Relaxed structures: Fm-3m SrS(100) on Amm2 BaTiO3(010)

6 cells of SrS(100) on 5 of BaTiO3(010), with [01-3] along [201]; the film is strained by +4.2% and −0.6% in the plane and −0.4% along its normal. The learned potential PET-MAD placed the film on the substrate, for up to three pairs of terminations. DFT then relaxed up to 6 Å on each side of the interface, with the rest of the substrate held and the rest of the film rigid, and the same atoms of each slab alone.

The interface (35 Ba, 105 O, 36 S, 36 Sr and 35 Ti atoms), relaxed in r2SCAN+rVV10:
247
Lattice="-7.9432 5.6833 0 -3.9716 -11.3665 0 0 0 50.4" pbc="T T F"
O -9.931 -4.266 6.918
O -5.96 -4.266 6.918
O -1.988 -4.266 6.918
O -5.959 1.417 6.918
O -1.988 1.417 6.918
Ba -3.968 -11.36 7.978
Ba -7.94 -5.677 7.978
Ba -3.968 -5.677 7.978
Ba -7.94 0.006 7.978
Ba -3.968 0.006 7.978
O -7.948 -8.352 8.075
O -3.977 -8.352 8.075
O -7.948 -2.668 8.075
O -3.977 -2.668 8.075
O -7.948 3.015 8.075
Ti -5.948 -8.739 8.161
Ti -9.919 -3.055 8.161
Ti -5.948 -3.055 8.161
Ti -1.976 -3.055 8.161
Ti -5.948 2.628 8.161
O -9.932 -6.934 9.462
O -5.961 -6.934 9.462
O -9.932 -1.251 9.462
O -5.961 -1.251 9.462
O -1.989 -1.251 9.462
O -5.957 -9.854 9.581
O -9.928 -4.17 9.581
O -5.957 -4.17 9.581
O -1.985 -4.17 9.581
O -5.957 1.513 9.581
O -3.975 -11.302 10.911
Ti -9.923 -5.767 10.907
Ti -5.951 -5.767 10.907
O -7.946 -5.618 10.911
O -3.975 -5.618 10.911
Ti -9.923 -0.084 10.907
Ti -5.951 -0.084 10.907
Ti -1.98 -0.084 10.907
O -7.946 0.065 10.911
O -3.975 0.065 10.911
Ba -7.94 -8.512 10.961
Ba -3.969 -8.512 10.961
Ba -7.94 -2.829 10.961
Ba -3.969 -2.829 10.961
Ba -7.94 2.854 10.961
O -9.929 -7.012 12.325
O -5.957 -7.012 12.325
O -9.929 -1.329 12.325
O -5.957 -1.329 12.325
O -1.986 -1.329 12.325
O -5.957 -9.854 12.371
O -9.929 -4.17 12.371
O -5.957 -4.17 12.371
O -1.986 -4.17 12.371
O -5.957 1.513 12.371
Ba -3.972 -11.359 13.765
Ti -5.957 -8.584 13.765
O -7.943 -8.447 13.765
O -3.972 -8.447 13.765
Ba -7.943 -5.676 13.765
Ba -3.972 -5.676 13.765
Ti -9.929 -2.9 13.765
Ti -5.957 -2.9 13.765
Ti -1.986 -2.9 13.765
O -7.943 -2.764 13.765
O -3.972 -2.764 13.765
Ba -7.943 0.008 13.765
Ba -3.972 0.007 13.765
Ti -5.957 2.783 13.765
O -7.943 2.919 13.765
O -5.957 -9.854 15.159
O -9.929 -7.012 15.205
O -5.957 -7.012 15.205
O -9.929 -4.17 15.159
O -5.957 -4.17 15.159
O -1.986 -4.17 15.159
O -9.929 -1.329 15.205
O -5.957 -1.329 15.205
O -1.986 -1.329 15.205
O -5.957 1.513 15.159
O -3.972 -11.289 16.599
Ba -7.943 -8.517 16.599
Ba -3.972 -8.517 16.599
Ti -9.929 -5.742 16.599
Ti -5.957 -5.742 16.599
O -7.943 -5.606 16.599
O -3.972 -5.606 16.599
Ba -7.943 -2.834 16.599
Ba -3.972 -2.834 16.599
Ti -9.929 -0.059 16.599
Ti -5.957 -0.059 16.599
Ti -1.986 -0.059 16.599
O -7.943 0.078 16.599
O -3.972 0.078 16.599
Ba -7.943 2.849 16.599
O -5.957 -9.854 18.039
O -9.929 -7.012 17.993
O -5.957 -7.012 17.993
O -9.929 -4.17 18.039
O -5.957 -4.17 18.039
O -1.986 -4.17 18.039
O -9.929 -1.329 17.993
O -5.957 -1.329 17.993
O -1.986 -1.329 17.993
O -5.957 1.513 18.039
Ba -3.972 -11.359 19.433
Ti -5.957 -8.584 19.433
O -7.943 -8.447 19.433
O -3.972 -8.447 19.433
Ba -7.943 -5.676 19.433
Ba -3.972 -5.676 19.433
Ti -9.929 -2.9 19.433
Ti -5.957 -2.9 19.433
Ti -1.986 -2.9 19.433
O -7.943 -2.764 19.433
O -3.972 -2.764 19.433
Ba -7.943 0.008 19.433
Ba -3.972 0.007 19.433
Ti -5.957 2.783 19.433
O -7.943 2.919 19.433
O -5.951 -9.849 20.829
O -9.924 -4.158 20.799
O -5.961 -4.181 20.805
O -1.981 -4.139 20.836
O -5.942 1.503 20.812
O -9.922 -7.036 20.911
O -5.956 -7.027 20.894
O -9.928 -1.312 20.895
O -5.936 -1.339 20.919
O -1.975 -1.312 20.86
Ba -3.966 -8.487 22.236
Ba -7.99 -2.805 22.178
Ba -3.951 -2.808 22.23
Ti -2.022 -0.043 22.234
O -3.955 -11.283 22.256
Ti -10.011 -5.78 22.323
Ti -6.027 -5.744 22.253
Ti -2.067 -5.702 22.341
O -7.91 -5.617 22.293
O -3.966 -5.59 22.275
Ti -6.004 -0.032 22.296
O -7.891 0.065 22.299
O -3.9 0.079 22.28
Ba -7.95 2.846 22.283
Ba -3.999 2.86 22.278
O -9.95 -4.161 23.601
O -5.966 -4.165 23.583
O -1.932 -1.369 23.624
O -5.916 1.545 23.603
O -5.903 -9.872 23.683
O -9.971 -1.293 23.71
O -9.945 -6.908 23.762
O -5.935 -6.933 23.751
O -1.972 -4.267 23.754
O -5.914 -1.202 23.78
Ti -6.031 -2.905 24.868
O -7.959 -2.65 24.918
Ti -5.946 -8.637 25
Ti -9.911 -3.021 24.982
O -3.929 -2.72 24.993
O -7.974 -8.354 25.12
Ba -4.019 -5.529 25.144
Ti -2.012 -2.633 25.057
Ba -8.074 0.028 25.114
Ti -5.993 2.575 25.123
O -7.873 2.873 25.061
O -3.905 -8.315 25.186
Ba -7.876 -5.686 25.196
Ba -3.909 0.006 25.344
Ba -3.951 -11.286 25.403
O -6.047 1.196 26.249
O -9.764 -4.229 26.289
O -5.933 -3.925 26.284
O -1.868 -1.401 26.311
O -6.053 -9.688 26.375
S -2.119 -4.466 27.606
S -6.065 -6.259 28.386
S -6.119 3.59 28.384
Sr -7.076 -9.021 28.476
Sr -5.223 -3.314 28.463
Sr -6.922 0.661 28.522
Sr -3.16 -7.26 28.582
Sr -9.176 -4.967 28.6
S -8.095 -2.126 28.57
Sr -1.244 -1.451 28.595
S -4.175 -0.508 28.614
S -4.12 -10.034 28.747
S -7.14 -8.965 31.527
S -3.14 -7.048 31.506
Sr -6.135 -6.143 31.464
S -5.085 -3.323 31.497
Sr -8.067 -2.282 31.506
Sr -4.146 -0.44 31.53
S -7.135 0.596 31.513
Sr -6.094 3.418 31.471
Sr -4.167 -9.933 31.576
S -9.057 -5.125 31.561
Sr -2.154 -4.251 31.586
S -1.188 -1.455 31.557
S -4.134 -9.902 34.516
Sr -7.113 -8.955 34.516
Sr -3.141 -7.061 34.516
S -6.12 -6.114 34.516
Sr -9.099 -5.167 34.516
S -2.148 -4.219 34.516
Sr -5.127 -3.272 34.516
S -8.106 -2.325 34.516
Sr -1.156 -1.378 34.516
S -4.134 -0.43 34.516
Sr -7.113 0.517 34.516
S -6.12 3.358 34.516
Sr -4.134 -9.902 37.516
S -7.113 -8.955 37.516
S -3.141 -7.061 37.516
Sr -6.12 -6.114 37.516
S -9.099 -5.167 37.516
Sr -2.148 -4.219 37.516
S -5.127 -3.272 37.516
Sr -8.106 -2.325 37.516
S -1.156 -1.378 37.516
Sr -4.134 -0.43 37.516
S -7.113 0.517 37.516
Sr -6.12 3.358 37.516
S -4.133 -9.9 40.507
Sr -7.105 -8.954 40.52
Sr -3.133 -7.06 40.52
S -6.118 -6.111 40.507
Sr -9.091 -5.165 40.52
S -2.147 -4.216 40.507
Sr -5.119 -3.271 40.52
S -8.104 -2.322 40.507
Sr -1.148 -1.377 40.52
S -4.132 -0.428 40.507
Sr -7.105 0.518 40.52
S -6.118 3.361 40.507
Sr -4.131 -9.905 43.441
Sr -6.116 -6.116 43.441
Sr -2.145 -4.221 43.441
Sr -8.102 -2.327 43.441
Sr -4.131 -0.432 43.441
Sr -6.116 3.356 43.441
S -7.109 -8.957 43.491
S -3.138 -7.062 43.491
S -9.095 -5.168 43.491
S -5.124 -3.273 43.491
S -1.152 -1.379 43.491
S -7.109 0.515 43.491

The strained slab of Fm-3m SrS(100) alone (36 S and 36 Sr atoms), relaxed in r2SCAN+rVV10:
72
Lattice="-7.9432 5.6833 0 -3.9716 -11.3665 0 0 0 28" pbc="T T F"
S -4.136 -9.899 6.522
S -6.122 -6.109 6.524
S -2.151 -4.214 6.524
S -8.11 -2.32 6.523
S -4.136 -0.426 6.523
S -6.122 3.362 6.523
Sr -7.116 -8.951 6.574
Sr -3.139 -7.059 6.575
Sr -9.102 -5.163 6.575
Sr -5.127 -3.27 6.574
Sr -1.157 -1.374 6.573
Sr -7.113 0.519 6.575
Sr -4.138 -9.896 9.495
S -7.117 -8.95 9.511
S -3.147 -7.055 9.512
Sr -6.122 -6.109 9.495
S -9.103 -5.161 9.511
Sr -2.152 -4.215 9.495
S -5.131 -3.265 9.511
Sr -8.109 -2.321 9.496
S -1.16 -1.371 9.511
Sr -4.137 -0.425 9.494
S -7.117 0.522 9.512
Sr -6.123 3.363 9.496
S -4.14 -9.896 12.503
Sr -7.119 -8.949 12.503
Sr -3.147 -7.054 12.503
S -6.126 -6.107 12.503
Sr -9.104 -5.16 12.503
S -2.154 -4.213 12.503
Sr -5.133 -3.265 12.503
S -8.111 -2.318 12.503
Sr -1.161 -1.371 12.503
S -4.14 -0.424 12.503
Sr -7.118 0.523 12.503
S -6.126 3.365 12.503
Sr -4.14 -9.896 15.503
S -7.119 -8.949 15.503
S -3.147 -7.054 15.503
Sr -6.126 -6.107 15.503
S -9.104 -5.16 15.503
Sr -2.154 -4.213 15.503
S -5.133 -3.265 15.503
Sr -8.111 -2.318 15.503
S -1.161 -1.371 15.503
Sr -4.14 -0.424 15.503
S -7.118 0.523 15.503
Sr -6.126 3.365 15.503
S -4.138 -9.893 18.494
Sr -7.111 -8.948 18.507
Sr -3.139 -7.053 18.507
S -6.124 -6.104 18.494
Sr -9.096 -5.159 18.507
S -2.152 -4.21 18.494
Sr -5.125 -3.264 18.507
S -8.11 -2.316 18.494
Sr -1.153 -1.37 18.507
S -4.138 -0.421 18.494
Sr -7.111 0.524 18.507
S -6.124 3.368 18.494
Sr -4.136 -9.898 21.428
Sr -6.122 -6.109 21.428
Sr -2.151 -4.215 21.428
Sr -8.108 -2.32 21.428
Sr -4.136 -0.426 21.428
Sr -6.122 3.363 21.428
S -7.115 -8.95 21.478
S -3.143 -7.056 21.478
S -9.101 -5.161 21.478
S -5.129 -3.267 21.478
S -1.158 -1.373 21.478
S -7.115 0.522 21.478
